Relaxed surfaces of Nb4VO12 (P1)

Miller indices refer to the conventional cell with roughly a = 5.2 Å, b = 5.7 Å, c = 7.8 Å, alpha = 84.9°, beta = 89.6°, gamma = 89.7°. A slab's termination, or an adsorbate's site, needn't be the most stable one. Unless it was free, the lattice is the bulk crystal's, which may come from another functional.

A (100) slab (16 Nb, 48 O and 4 V atoms, net moment 4 μB), relaxed in r2SCAN+U with the first 26 atoms held:
68
Lattice="5.5527 0 0 1.3918 15.2375 0 0 0 24.9334" pbc="T T F"
O 2.214 3.429 9.024
O 2.91 11.048 9.024
Nb 0.033 0.064 9.787
Nb 0.729 7.683 9.787
Nb 0.468 3.63 9.93
Nb 1.164 11.248 9.93
O 0.296 1.878 10.464
O 0.992 9.497 10.464
O 2.532 7.207 10.798
O 3.228 14.826 10.798
O 4.597 4.311 11.085
O 5.293 11.93 11.085
O 5.409 6.961 11.438
O 6.105 14.58 11.438
O 1.522 4.447 11.572
O 2.218 12.066 11.572
O 3.129 1.989 11.831
O 3.824 9.608 11.831
Nb 2.74 0.065 12.281
Nb 3.436 7.684 12.281
Nb 3.085 3.721 12.463
V 5.47 5.412 12.502
Nb 3.781 11.339 12.463
V 6.166 13.03 12.502
O 3.673 5.775 12.903
O 4.369 13.394 12.903
O 4.305 4.457 6.102
O 4.818 12.064 6.204
O 2.933 2.08 6.589
O 1.426 4.72 6.583
O 5.156 7.051 6.628
O 3.576 9.404 6.57
O 2.126 12.215 6.647
O 5.289 14.414 6.902
V 5.374 5.444 7.234
Nb 2.923 3.946 7.275
Nb 3.659 11.096 7.255
V 6.186 12.754 7.306
Nb 2.92 0.551 7.608
Nb 3.581 7.721 7.716
O 3.455 5.878 8.035
O 1.166 0.239 8.181
O 1.815 8.136 8.23
O 5.53 11.253 8.342
O 4.937 3.733 8.415
O 6.663 13.412 9.039
O 3.937 0.817 9.115
O 0.574 5.92 9.066
O 4.573 8.358 9.109
O 1.364 0.565 13.368
O 2.108 8.008 13.546
O 5.59 11.174 13.52
O 4.978 3.774 13.582
O 1.134 5.735 13.666
O 1.448 13.582 13.831
O 3.899 0.51 14.016
O 4.827 7.777 14.108
O 2.945 10.996 14.112
O 2.35 3.497 14.209
Nb 5.52 0.339 14.819
Nb 0.777 7.335 14.911
Nb 0.672 3.934 14.98
Nb 1.228 10.746 14.964
O 0.28 2.311 15.657
O 1.116 8.962 15.805
O 0.524 5.635 15.977
O 6.554 11.802 16.261
O 6.869 14.782 16.328

A (100) slab with OH added as an adsorbate (1 H, 16 Nb, 49 O and 4 V atoms, net moment 3 μB), relaxed in r2SCAN+U with the first 19 atoms held:
70
Lattice="5.5527 0 0 1.3918 15.2375 0 0 0 24.9334" pbc="T T F"
O 6.869 14.782 6.104
O 6.554 11.802 6.171
O 0.524 5.635 6.455
O 1.116 8.962 6.626
O 0.28 2.311 6.774
Nb 0.672 3.934 7.451
Nb 0.777 7.335 7.521
Nb 1.228 10.746 7.467
Nb 5.52 0.339 7.613
O 2.35 3.497 8.223
O 4.827 7.777 8.323
O 2.945 10.996 8.319
O 3.899 0.51 8.415
O 1.448 13.582 8.6
O 4.978 3.774 8.849
O 1.134 5.735 8.765
O 2.108 8.008 8.886
O 5.59 11.174 8.911
O 1.364 0.565 9.063
O 3.731 5.753 9.554
O 4.351 13.372 9.553
V 6.212 12.984 9.911
Nb 3.101 3.716 10.021
V 5.504 5.367 10.034
Nb 3.78 11.365 9.966
Nb 2.775 0.063 10.072
Nb 3.504 7.691 10.065
O 3.859 9.539 10.495
O 3.206 1.982 10.589
O 2.178 11.981 10.846
O 1.543 4.315 10.923
O 5.384 7.043 10.915
O 6.11 14.556 11.074
O 4.604 4.25 11.332
O 5.204 11.834 11.371
O 2.517 7.138 11.555
O 3.192 14.837 11.609
O 1.084 9.401 11.862
O 0.291 1.837 12.187
Nb 1.046 11.084 12.482
Nb 0.911 7.449 12.575
Nb 1.533 15.225 12.62
Nb 0.462 3.635 12.721
O 4.68 8.172 13.256
O 0.589 5.771 13.366
O 2.813 11.063 13.426
O 2.136 3.515 13.527
O 6.665 13.24 13.563
O 4.139 0.451 13.676
O 5.454 10.793 13.925
O 1.902 8.062 14.118
O 1.445 0.098 14.159
O 4.875 3.69 14.178
O 3.495 5.849 14.518
Nb 3.683 7.73 14.682
Nb 3.811 11.087 14.984
Nb 2.964 0.363 15.186
Nb 2.927 3.941 15.315
V 5.358 5.425 15.331
V 6.544 13.085 15.295
O 2.875 2.083 15.847
O 5.258 7.064 15.81
O 3.674 9.431 15.766
O 2.412 12.217 15.835
O 5.072 12.323 15.867
O 6.253 14.608 15.856
O 1.41 4.695 15.98
O 4.282 4.495 16.497
O 3.777 14.616 16.688
H 4.092 13.745 16.963

A (100) slab (16 Nb, 48 O and 4 V atoms, net moment 2 μB), relaxed in r2SCAN+U with the first 19 atoms held:
68
Lattice="5.5527 0 0 1.3918 15.2375 0 0 0 24.9334" pbc="T T F"
O 6.869 14.782 6.104
O 6.554 11.802 6.171
O 0.524 5.635 6.455
O 1.116 8.962 6.626
O 0.28 2.311 6.774
Nb 0.672 3.934 7.451
Nb 0.777 7.335 7.521
Nb 1.228 10.746 7.467
Nb 5.52 0.339 7.613
O 2.35 3.497 8.223
O 4.827 7.777 8.323
O 2.945 10.996 8.319
O 3.899 0.51 8.415
O 1.448 13.582 8.6
O 4.978 3.774 8.849
O 1.134 5.735 8.765
O 2.108 8.008 8.886
O 5.59 11.174 8.911
O 1.364 0.565 9.063
O 4.333 13.403 9.529
O 3.732 5.741 9.575
V 6.195 12.963 9.894
Nb 2.802 0.066 10.032
Nb 3.105 3.718 10.026
V 5.514 5.365 10.049
Nb 3.765 11.349 9.985
Nb 3.494 7.68 10.077
O 3.847 9.538 10.508
O 3.212 1.969 10.58
O 2.163 11.988 10.841
O 1.554 4.306 10.925
O 5.381 7.042 10.92
O 6.1 14.579 11.032
O 4.627 4.219 11.337
O 5.181 11.879 11.33
O 2.503 7.15 11.557
O 3.176 14.827 11.642
O 1.075 9.43 11.877
O 0.422 1.803 12.346
Nb 1.015 11.113 12.509
Nb 0.895 7.484 12.594
Nb 1.575 15.103 12.586
Nb 0.464 3.619 12.752
O 4.668 8.208 13.266
O 3.971 0.675 13.377
O 0.573 5.819 13.393
O 2.154 3.606 13.548
O 2.699 11.158 13.508
O 6.562 13.364 13.52
O 5.307 10.853 13.825
O 1.901 8.105 14.121
O 4.878 3.725 14.204
O 2.701 15.156 14.352
O 3.491 5.921 14.555
Nb 3.679 7.812 14.711
Nb 2.998 0.529 14.879
Nb 3.796 11.204 15.057
Nb 2.908 4.016 15.345
V 5.346 5.495 15.347
V 6.527 13.214 15.356
O 2.82 2.135 15.811
O 5.257 7.136 15.829
O 3.625 9.517 15.783
O 2.539 12.503 15.817
O 5.263 12.134 15.937
O 5.564 14.698 15.867
O 1.399 4.769 16.017
O 4.28 4.55 16.516

A (100) slab with O added as an adsorbate (16 Nb, 49 O and 4 V atoms, net moment 2 μB), relaxed in r2SCAN+U with the first 19 atoms held:
69
Lattice="5.5527 0 0 1.3918 15.2375 0 0 0 24.9334" pbc="T T F"
O 6.869 14.782 6.104
O 6.554 11.802 6.171
O 0.524 5.635 6.455
O 1.116 8.962 6.626
O 0.28 2.311 6.774
Nb 0.672 3.934 7.451
Nb 0.777 7.335 7.521
Nb 1.228 10.746 7.467
Nb 5.52 0.339 7.613
O 2.35 3.497 8.223
O 4.827 7.777 8.323
O 2.945 10.996 8.319
O 3.899 0.51 8.415
O 1.448 13.582 8.6
O 4.978 3.774 8.849
O 1.134 5.735 8.765
O 2.108 8.008 8.886
O 5.59 11.174 8.911
O 1.364 0.565 9.063
O 4.339 13.373 9.541
O 3.73 5.757 9.574
V 6.194 12.986 9.897
Nb 3.108 3.71 10.022
Nb 3.804 11.346 9.965
Nb 2.774 0.063 10.071
V 5.513 5.368 10.051
Nb 3.496 7.678 10.072
O 3.864 9.539 10.496
O 3.206 1.976 10.589
O 1.55 4.306 10.929
O 5.387 7.048 10.933
O 2.18 11.986 10.854
O 6.092 14.562 11.029
O 4.614 4.238 11.328
O 5.212 11.834 11.357
O 2.496 7.202 11.568
O 3.196 14.844 11.627
O 1.021 9.47 12.029
O 0.283 1.803 12.203
Nb 1.135 11.194 12.477
Nb 0.887 7.448 12.623
Nb 1.509 15.12 12.616
Nb 0.473 3.568 12.711
O 4.672 8.186 13.291
O 0.598 5.765 13.371
O 2.87 11.031 13.444
O 2.141 3.465 13.539
O 1.229 13.249 13.463
O 4.102 0.419 13.6
O 5.509 11.226 14.054
O 1.36 0.183 14.208
O 4.886 3.674 14.18
O 1.894 8.031 14.166
O 3.493 5.811 14.51
Nb 3.678 7.677 14.704
Nb 2.935 0.355 15.116
Nb 3.735 11.057 15.121
V 6.307 12.75 15.203
Nb 2.938 3.888 15.324
V 5.367 5.375 15.331
O 5.986 14.315 15.701
O 5.253 7.016 15.818
O 3.673 9.366 15.809
O 2.201 12.074 15.841
O 2.925 2.049 15.891
O 1.415 4.646 15.978
O 4.956 12.058 16.182
O 4.285 4.468 16.503
O 3.756 14.42 16.514

A (100) slab with O added as an adsorbate (16 Nb, 49 O and 4 V atoms, net moment 2 μB), relaxed in r2SCAN+U with the first 19 atoms held:
69
Lattice="5.5527 0 0 1.3918 15.2375 0 0 0 24.9334" pbc="T T F"
O 6.869 14.782 6.104
O 6.554 11.802 6.171
O 0.524 5.635 6.455
O 1.116 8.962 6.626
O 0.28 2.311 6.774
Nb 0.672 3.934 7.451
Nb 0.777 7.335 7.521
Nb 1.228 10.746 7.467
Nb 5.52 0.339 7.613
O 2.35 3.497 8.223
O 4.827 7.777 8.323
O 2.945 10.996 8.319
O 3.899 0.51 8.415
O 1.448 13.582 8.6
O 4.978 3.774 8.849
O 1.134 5.735 8.765
O 2.108 8.008 8.886
O 5.59 11.174 8.911
O 1.364 0.565 9.063
O 3.737 5.757 9.576
O 4.335 13.346 9.557
Nb 3.793 11.41 9.942
V 6.213 13.016 9.922
Nb 3.096 3.722 9.995
V 5.501 5.385 10.026
Nb 2.76 0.073 10.121
Nb 3.511 7.731 10.072
O 3.86 9.547 10.487
O 3.21 2.018 10.592
O 1.525 4.32 10.913
O 5.388 7.053 10.944
O 2.178 11.979 10.879
O 6.074 14.543 11.067
O 4.594 4.253 11.35
O 5.209 11.793 11.377
O 2.516 7.181 11.565
O 3.191 14.863 11.596
O 1.037 9.43 12.084
O 0.327 1.828 12.151
Nb 1.089 11.177 12.497
Nb 0.427 3.551 12.596
Nb 0.918 7.415 12.608
Nb 1.452 15.088 12.762
O 4.718 8.18 13.344
O 2.201 3.458 13.431
O 0.576 5.756 13.397
O 2.857 11.023 13.456
O 6.703 13.168 13.467
O 4.183 0.511 13.627
O 5.497 11.133 14.111
O 1.423 0.028 14.183
O 4.926 3.601 14.176
O 1.962 7.938 14.186
O 3.663 5.772 14.483
Nb 3.729 7.671 14.745
Nb 3.031 3.816 15.047
Nb 3.701 11.035 15.117
V 6.256 12.743 15.219
Nb 2.853 0.264 15.382
V 5.441 5.325 15.422
O 5.979 14.322 15.683
O 2.964 2.147 15.846
O 1.513 4.73 15.788
O 3.702 9.336 15.842
O 5.308 6.956 15.901
O 2.134 12.025 15.851
O 4.815 12.179 16.141
O 4.448 4.492 16.48
O 3.572 14.816 16.794

A (100) slab with O added as an adsorbate (16 Nb, 49 O and 4 V atoms, net moment 2 μB), relaxed in r2SCAN+U with the first 19 atoms held:
69
Lattice="5.5527 0 0 1.3918 15.2375 0 0 0 24.9334" pbc="T T F"
O 6.869 14.782 6.104
O 6.554 11.802 6.171
O 0.524 5.635 6.455
O 1.116 8.962 6.626
O 0.28 2.311 6.774
Nb 0.672 3.934 7.451
Nb 0.777 7.335 7.521
Nb 1.228 10.746 7.467
Nb 5.52 0.339 7.613
O 2.35 3.497 8.223
O 4.827 7.777 8.323
O 2.945 10.996 8.319
O 3.899 0.51 8.415
O 1.448 13.582 8.6
O 4.978 3.774 8.849
O 1.134 5.735 8.765
O 2.108 8.008 8.886
O 5.59 11.174 8.911
O 1.364 0.565 9.063
O 3.737 5.758 9.569
O 4.335 13.339 9.564
Nb 3.755 11.409 9.949
V 6.212 13.001 9.912
Nb 3.099 3.727 9.993
V 5.505 5.392 10.03
Nb 2.769 0.073 10.112
Nb 3.517 7.726 10.069
O 3.859 9.548 10.484
O 3.214 2.018 10.586
O 1.527 4.328 10.91
O 2.143 11.951 10.863
O 5.392 7.038 10.953
O 6.103 14.535 11.068
O 4.598 4.259 11.353
O 5.162 11.798 11.408
O 2.536 7.165 11.567
O 3.236 14.866 11.607
O 0.988 9.376 11.969
O 0.306 1.864 12.154
Nb 6.535 11.088 12.49
Nb 0.433 3.616 12.624
Nb 0.954 7.394 12.629
Nb 1.474 15.21 12.709
O 2.857 10.9 13.31
O 2.2 3.48 13.409
O 0.587 5.72 13.376
O 4.759 8.137 13.377
O 1.248 13.169 13.438
O 4.172 0.375 13.658
O 5.567 10.992 14.139
O 4.911 3.602 14.187
O 2.002 7.934 14.178
O 2.756 15.222 14.22
O 3.662 5.775 14.545
Nb 3.775 7.69 14.797
Nb 3.622 11.134 14.916
Nb 3.013 3.709 15.076
V 6.301 12.891 15.075
O 4.441 12.922 15.178
Nb 4.221 15.221 15.398
V 5.387 5.272 15.471
O 2.984 1.985 15.658
O 3.79 9.459 15.743
O 1.454 4.616 15.79
O 2.022 11.868 15.767
O 6.257 14.337 15.846
O 5.312 6.912 15.96
O 4.389 4.418 16.516
O 3.602 14.919 16.955

A (100) slab with O added as an adsorbate (16 Nb, 49 O and 4 V atoms, net moment 2 μB), relaxed in r2SCAN+U with the first 19 atoms held:
69
Lattice="5.5527 0 0 1.3918 15.2375 0 0 0 24.9334" pbc="T T F"
O 6.869 14.782 6.104
O 6.554 11.802 6.171
O 0.524 5.635 6.455
O 1.116 8.962 6.626
O 0.28 2.311 6.774
Nb 0.672 3.934 7.451
Nb 0.777 7.335 7.521
Nb 1.228 10.746 7.467
Nb 5.52 0.339 7.613
O 2.35 3.497 8.223
O 4.827 7.777 8.323
O 2.945 10.996 8.319
O 3.899 0.51 8.415
O 1.448 13.582 8.6
O 4.978 3.774 8.849
O 1.134 5.735 8.765
O 2.108 8.008 8.886
O 5.59 11.174 8.911
O 1.364 0.565 9.063
O 3.737 5.75 9.559
O 4.343 13.353 9.559
V 6.221 12.991 9.918
Nb 3.087 3.722 9.998
V 5.495 5.38 10.015
Nb 3.769 11.411 9.961
Nb 2.762 0.06 10.106
Nb 3.511 7.73 10.068
O 3.855 9.539 10.495
O 3.213 2.015 10.585
O 1.515 4.319 10.914
O 5.384 7.046 10.927
O 2.178 11.981 10.864
O 6.099 14.527 11.093
O 4.582 4.264 11.355
O 5.202 11.811 11.376
O 2.527 7.123 11.555
O 3.196 14.873 11.598
O 1.1 9.38 11.927
O 0.313 1.862 12.17
Nb 6.56 11.083 12.527
Nb 0.407 3.605 12.622
Nb 0.928 7.431 12.566
Nb 1.459 15.172 12.726
O 4.714 8.181 13.295
O 2.18 3.515 13.448
O 0.558 5.771 13.395
O 2.783 11.075 13.473
O 4.157 0.499 13.632
O 6.623 13.221 13.602
O 5.402 10.78 13.932
O 1.953 7.989 14.146
O 1.422 0.065 14.166
O 4.889 3.63 14.179
O 3.649 5.839 14.478
Nb 3.719 7.752 14.712
Nb 3.762 11.119 15.037
Nb 3.005 3.895 15.07
Nb 2.871 0.354 15.352
V 5.419 5.41 15.409
V 6.51 13.134 15.352
O 1.49 4.818 15.796
O 3.689 9.432 15.794
O 5.05 12.354 15.839
O 2.889 2.218 15.866
O 5.289 7.032 15.892
O 2.362 12.219 15.874
O 6.185 14.673 15.868
O 4.427 4.558 16.47
O 3.662 14.768 16.721

A (100) slab (16 Nb, 48 O and 4 V atoms, net moment 4 μB), relaxed in r2SCAN+U with the first 19 atoms held:
68
Lattice="5.5527 0 0 1.3918 15.2375 0 0 0 24.9334" pbc="T T F"
O 6.869 14.782 6.104
O 6.554 11.802 6.171
O 0.524 5.635 6.455
O 1.116 8.962 6.626
O 0.28 2.311 6.774
Nb 0.672 3.934 7.451
Nb 0.777 7.335 7.521
Nb 1.228 10.746 7.467
Nb 5.52 0.339 7.613
O 2.35 3.497 8.223
O 4.827 7.777 8.323
O 2.945 10.996 8.319
O 3.899 0.51 8.415
O 1.448 13.582 8.6
O 4.978 3.774 8.849
O 1.134 5.735 8.765
O 2.108 8.008 8.886
O 5.59 11.174 8.911
O 1.364 0.565 9.063
O 4.323 13.373 9.536
O 3.725 5.753 9.584
V 6.187 12.984 9.893
Nb 2.824 0.077 10.03
Nb 3.101 3.726 10.025
Nb 3.74 11.36 9.97
V 5.513 5.379 10.056
Nb 3.493 7.686 10.087
O 3.846 9.548 10.496
O 3.198 1.977 10.585
O 2.123 11.957 10.846
O 1.548 4.314 10.929
O 5.376 7.035 10.956
O 6.098 14.569 11.003
O 4.615 4.229 11.331
O 5.136 11.846 11.386
O 2.484 7.209 11.575
O 3.211 14.808 11.604
O 0.921 9.446 12.038
O 0.313 1.797 12.256
Nb 6.507 11.17 12.519
Nb 1.652 15.116 12.595
Nb 0.446 3.593 12.735
Nb 0.897 7.438 12.672
O 2.826 11.01 13.312
O 0.565 5.756 13.415
O 4.674 8.135 13.363
O 6.716 13.256 13.36
O 3.979 0.443 13.461
O 2.134 3.511 13.527
O 4.843 3.655 14.18
O 1.929 8.024 14.181
O 5.537 11.138 14.178
O 2.731 15.185 14.218
O 3.478 5.836 14.666
Nb 3.709 7.74 14.823
Nb 3.579 11.247 14.93
Nb 3.09 0.154 14.979
V 6.243 12.958 15.104
O 4.347 13.069 15.19
Nb 2.912 3.774 15.336
V 5.316 5.35 15.4
O 3.739 9.545 15.722
O 2.901 1.859 15.752
O 2.017 11.977 15.798
O 5.286 6.994 15.907
O 6.022 14.585 15.865
O 1.381 4.505 15.989
O 4.261 4.355 16.526

A (100) slab with O2H added as an adsorbate (1 H, 16 Nb, 50 O and 4 V atoms, net moment 5 μB), relaxed in r2SCAN+U with the first 19 atoms held:
71
Lattice="5.5527 0 0 1.3918 15.2375 0 0 0 24.9334" pbc="T T F"
O 6.869 14.782 6.104
O 6.554 11.802 6.171
O 0.524 5.635 6.455
O 1.116 8.962 6.626
O 0.28 2.311 6.774
Nb 0.672 3.934 7.451
Nb 0.777 7.335 7.521
Nb 1.228 10.746 7.467
Nb 5.52 0.339 7.613
O 2.35 3.497 8.223
O 4.827 7.777 8.323
O 2.945 10.996 8.319
O 3.899 0.51 8.415
O 1.448 13.582 8.6
O 4.978 3.774 8.849
O 1.134 5.735 8.765
O 2.108 8.008 8.886
O 5.59 11.174 8.911
O 1.364 0.565 9.063
O 4.333 13.372 9.534
O 3.735 5.756 9.587
V 6.187 12.988 9.893
Nb 3.122 3.71 10.019
Nb 3.787 11.348 9.964
Nb 2.789 0.07 10.06
V 5.522 5.372 10.063
Nb 3.497 7.678 10.074
O 3.863 9.546 10.494
O 3.212 1.973 10.587
O 1.568 4.31 10.927
O 5.39 7.05 10.938
O 2.155 11.969 10.864
O 6.088 14.564 11.016
O 4.638 4.222 11.328
O 5.174 11.842 11.376
O 2.495 7.224 11.568
O 3.17 14.819 11.599
O 0.991 9.494 12.059
O 0.395 1.785 12.269
Nb 1.083 11.221 12.488
Nb 0.889 7.454 12.641
Nb 1.551 15.05 12.631
Nb 0.505 3.553 12.711
O 4.675 8.188 13.311
O 4.056 0.578 13.449
O 0.614 5.777 13.383
O 6.67 13.27 13.416
O 2.181 3.5 13.539
O 2.802 11.07 13.479
O 5.456 11.182 14.144
O 4.921 3.678 14.188
O 1.911 8.035 14.168
O 2.795 15.15 14.221
O 3.507 5.803 14.526
Nb 3.691 7.659 14.726
Nb 3.042 0.358 14.977
Nb 3.662 11.026 15.152
V 6.218 12.648 15.194
Nb 2.965 3.876 15.327
V 5.394 5.361 15.347
O 5.639 14.35 15.669
O 2.989 2.021 15.831
O 5.275 7.009 15.828
O 3.643 9.336 15.85
O 2.102 12.04 15.897
O 1.438 4.622 15.994
O 4.718 12.146 16.257
O 4.31 4.458 16.514
O 3.33 15.047 16.985
H 4.138 13.339 17.125
O 3.572 13.974 17.695

A (100) slab with O2H added as an adsorbate (1 H, 16 Nb, 50 O and 4 V atoms, net moment 3 μB), relaxed in r2SCAN+U with the first 19 atoms held:
71
Lattice="5.5527 0 0 1.3918 15.2375 0 0 0 24.9334" pbc="T T F"
O 6.869 14.782 6.104
O 6.554 11.802 6.171
O 0.524 5.635 6.455
O 1.116 8.962 6.626
O 0.28 2.311 6.774
Nb 0.672 3.934 7.451
Nb 0.777 7.335 7.521
Nb 1.228 10.746 7.467
Nb 5.52 0.339 7.613
O 2.35 3.497 8.223
O 4.827 7.777 8.323
O 2.945 10.996 8.319
O 3.899 0.51 8.415
O 1.448 13.582 8.6
O 4.978 3.774 8.849
O 1.134 5.735 8.765
O 2.108 8.008 8.886
O 5.59 11.174 8.911
O 1.364 0.565 9.063
O 3.738 5.756 9.572
O 4.336 13.353 9.553
V 6.208 13.004 9.919
Nb 3.104 3.707 9.991
V 5.504 5.387 10.027
Nb 3.817 11.382 9.96
Nb 2.752 0.053 10.113
Nb 3.505 7.714 10.07
O 3.864 9.535 10.496
O 3.209 2.006 10.586
O 1.525 4.311 10.902
O 5.387 7.05 10.942
O 2.189 11.972 10.882
O 6.059 14.55 11.063
O 4.592 4.25 11.345
O 5.221 11.799 11.369
O 2.512 7.179 11.562
O 3.151 14.881 11.596
O 1.042 9.444 12.091
O 0.308 1.825 12.156
Nb 1.159 11.19 12.511
Nb 0.436 3.534 12.568
Nb 0.913 7.426 12.609
Nb 1.436 15.008 12.754
O 4.723 8.195 13.348
O 2.225 3.431 13.4
O 0.588 5.757 13.386
O 1.238 13.213 13.448
O 2.82 10.989 13.533
O 4.158 0.525 13.642
O 5.462 11.178 14.109
O 1.456 0.061 14.163
O 4.959 3.609 14.176
O 1.972 7.924 14.175
O 3.663 5.749 14.468
Nb 3.733 7.645 14.737
Nb 3.056 3.823 14.994
V 6.251 12.508 15.246
Nb 2.921 0.278 15.268
Nb 3.693 10.961 15.26
V 5.471 5.297 15.411
O 5.492 14.11 15.594
O 3.087 2.14 15.804
O 1.539 4.691 15.796
O 5.333 6.928 15.873
O 3.658 9.226 15.907
O 2.178 11.968 15.965
O 4.903 11.806 16.359
O 4.472 4.487 16.476
O 3.009 15.056 16.698
O 2.77 0.112 17.543
H 2.537 0.99 17.89

A (100) slab with O2H added as an adsorbate (1 H, 16 Nb, 50 O and 4 V atoms, net moment 3 μB), relaxed in r2SCAN+U with the first 19 atoms held:
71
Lattice="5.5527 0 0 1.3918 15.2375 0 0 0 24.9334" pbc="T T F"
O 6.869 14.782 6.104
O 6.554 11.802 6.171
O 0.524 5.635 6.455
O 1.116 8.962 6.626
O 0.28 2.311 6.774
Nb 0.672 3.934 7.451
Nb 0.777 7.335 7.521
Nb 1.228 10.746 7.467
Nb 5.52 0.339 7.613
O 2.35 3.497 8.223
O 4.827 7.777 8.323
O 2.945 10.996 8.319
O 3.899 0.51 8.415
O 1.448 13.582 8.6
O 4.978 3.774 8.849
O 1.134 5.735 8.765
O 2.108 8.008 8.886
O 5.59 11.174 8.911
O 1.364 0.565 9.063
O 4.343 13.369 9.546
O 3.73 5.753 9.581
V 6.194 12.983 9.895
Nb 3.115 3.705 10.018
Nb 3.797 11.347 9.965
Nb 2.768 0.064 10.08
V 5.518 5.366 10.053
Nb 3.498 7.675 10.073
O 3.862 9.539 10.494
O 3.216 1.975 10.592
O 1.553 4.302 10.92
O 5.387 7.045 10.933
O 2.17 11.978 10.858
O 6.095 14.552 11.057
O 4.625 4.227 11.328
O 5.2 11.827 11.364
O 2.497 7.202 11.566
O 3.202 14.849 11.623
O 1.01 9.461 12.025
O 0.335 1.781 12.233
Nb 1.111 11.185 12.475
Nb 0.889 7.442 12.624
Nb 1.5 15.089 12.644
Nb 0.483 3.553 12.7
O 4.674 8.18 13.295
O 0.603 5.763 13.375
O 2.854 11.025 13.436
O 2.161 3.483 13.519
O 6.734 13.215 13.454
O 4.195 0.467 13.677
O 5.499 11.174 14.072
O 4.899 3.667 14.174
O 1.901 8.028 14.163
O 2.872 15.215 14.216
O 3.498 5.802 14.51
Nb 3.682 7.667 14.708
Nb 3.72 11.037 15.101
Nb 2.961 0.296 15.197
V 6.282 12.725 15.204
Nb 2.949 3.879 15.3
V 5.378 5.361 15.327
O 5.998 14.295 15.685
O 2.93 2.029 15.85
O 5.259 7.002 15.821
O 3.672 9.355 15.814
O 2.174 12.046 15.84
O 1.428 4.63 15.971
O 4.88 12.115 16.16
O 4.294 4.445 16.493
O 3.578 14.659 16.764
O 4.503 14.788 17.871
H 3.887 15.093 18.553

A (100) slab with O2H added as an adsorbate (1 H, 16 Nb, 50 O and 4 V atoms, net moment 3 μB), relaxed in r2SCAN+U with the first 19 atoms held:
71
Lattice="5.5527 0 0 1.3918 15.2375 0 0 0 24.9334" pbc="T T F"
O 6.869 14.782 6.104
O 6.554 11.802 6.171
O 0.524 5.635 6.455
O 1.116 8.962 6.626
O 0.28 2.311 6.774
Nb 0.672 3.934 7.451
Nb 0.777 7.335 7.521
Nb 1.228 10.746 7.467
Nb 5.52 0.339 7.613
O 2.35 3.497 8.223
O 4.827 7.777 8.323
O 2.945 10.996 8.319
O 3.899 0.51 8.415
O 1.448 13.582 8.6
O 4.978 3.774 8.849
O 1.134 5.735 8.765
O 2.108 8.008 8.886
O 5.59 11.174 8.911
O 1.364 0.565 9.063
O 4.346 13.37 9.549
O 3.728 5.755 9.574
V 6.204 13 9.911
Nb 3.104 3.709 10.018
V 5.51 5.369 10.043
Nb 3.803 11.355 9.958
Nb 2.773 0.064 10.079
Nb 3.496 7.684 10.074
O 3.862 9.54 10.492
O 3.206 1.98 10.593
O 1.539 4.303 10.914
O 5.382 7.046 10.931
O 2.18 11.981 10.857
O 6.101 14.551 11.07
O 4.611 4.235 11.328
O 5.209 11.822 11.365
O 2.496 7.192 11.567
O 3.186 14.831 11.606
O 1.018 9.451 12.012
O 0.294 1.781 12.237
Nb 1.117 11.177 12.468
Nb 0.885 7.441 12.615
Nb 0.458 3.561 12.691
Nb 1.535 15.105 12.675
O 4.669 8.188 13.291
O 0.583 5.766 13.376
O 2.869 11.016 13.423
O 2.146 3.502 13.492
O 6.737 13.197 13.46
O 4.133 0.418 13.675
O 5.516 11.143 14.074
O 1.474 0.018 14.186
O 4.881 3.663 14.165
O 1.89 8.026 14.164
O 3.488 5.803 14.497
Nb 3.672 7.671 14.698
Nb 3.723 11.021 15.091
Nb 2.988 0.289 15.221
V 6.286 12.706 15.191
Nb 2.921 3.895 15.274
V 5.355 5.365 15.322
O 6.012 14.276 15.69
O 2.855 2.046 15.814
O 5.237 7.001 15.825
O 3.67 9.342 15.817
O 2.167 12.014 15.832
O 1.41 4.645 15.967
O 4.869 12.111 16.142
O 4.275 4.43 16.48
O 3.407 14.497 16.621
O 4.388 15.158 17.474
H 2.463 0.619 17.891

A (100) slab (16 Nb, 48 O and 4 V atoms, net moment 4 μB), relaxed in r2SCAN+U with the first 19 atoms held:
68
Lattice="5.5527 0 0 1.3918 15.2375 0 0 0 24.9334" pbc="T T F"
O 6.869 14.782 6.104
O 6.554 11.802 6.171
O 0.524 5.635 6.455
O 1.116 8.962 6.626
O 0.28 2.311 6.774
Nb 0.672 3.934 7.451
Nb 0.777 7.335 7.521
Nb 1.228 10.746 7.467
Nb 5.52 0.339 7.613
O 2.35 3.497 8.223
O 4.827 7.777 8.323
O 2.945 10.996 8.319
O 3.899 0.51 8.415
O 1.448 13.582 8.6
O 4.978 3.774 8.849
O 1.134 5.735 8.765
O 2.108 8.008 8.886
O 5.59 11.174 8.911
O 1.364 0.565 9.063
O 4.326 13.378 9.518
O 3.733 5.755 9.589
V 6.18 12.975 9.885
Nb 2.8 0.066 10.042
Nb 3.119 3.712 10.023
Nb 3.783 11.346 9.976
V 5.521 5.371 10.064
Nb 3.493 7.677 10.078
O 3.86 9.543 10.499
O 3.206 1.97 10.581
O 1.57 4.314 10.934
O 5.385 7.048 10.942
O 2.149 11.97 10.864
O 6.082 14.58 10.982
O 4.636 4.22 11.329
O 5.17 11.858 11.36
O 2.484 7.229 11.569
O 3.176 14.797 11.607
O 0.975 9.502 12.078
O 0.422 1.797 12.243
Nb 1.086 11.229 12.51
Nb 0.878 7.457 12.645
Nb 1.565 15.049 12.584
Nb 0.505 3.556 12.719
O 4.02 0.657 13.318
O 4.666 8.187 13.327
O 0.604 5.778 13.389
O 6.652 13.329 13.411
O 2.768 11.106 13.5
O 2.178 3.483 13.565
O 5.408 11.25 14.116
O 4.912 3.668 14.191
O 1.904 8.028 14.169
O 1.319 0.002 14.258
O 3.501 5.808 14.553
Nb 3.682 7.675 14.747
Nb 3.025 0.45 14.817
Nb 3.609 11.066 15.225
V 6.147 12.671 15.195
Nb 2.956 3.876 15.351
V 5.383 5.37 15.352
O 5.385 14.343 15.611
O 5.275 7.014 15.839
O 2.959 2.011 15.858
O 3.594 9.346 15.864
O 2.056 12.122 15.899
O 1.431 4.628 16.007
O 4.762 12.024 16.293
O 4.313 4.452 16.525
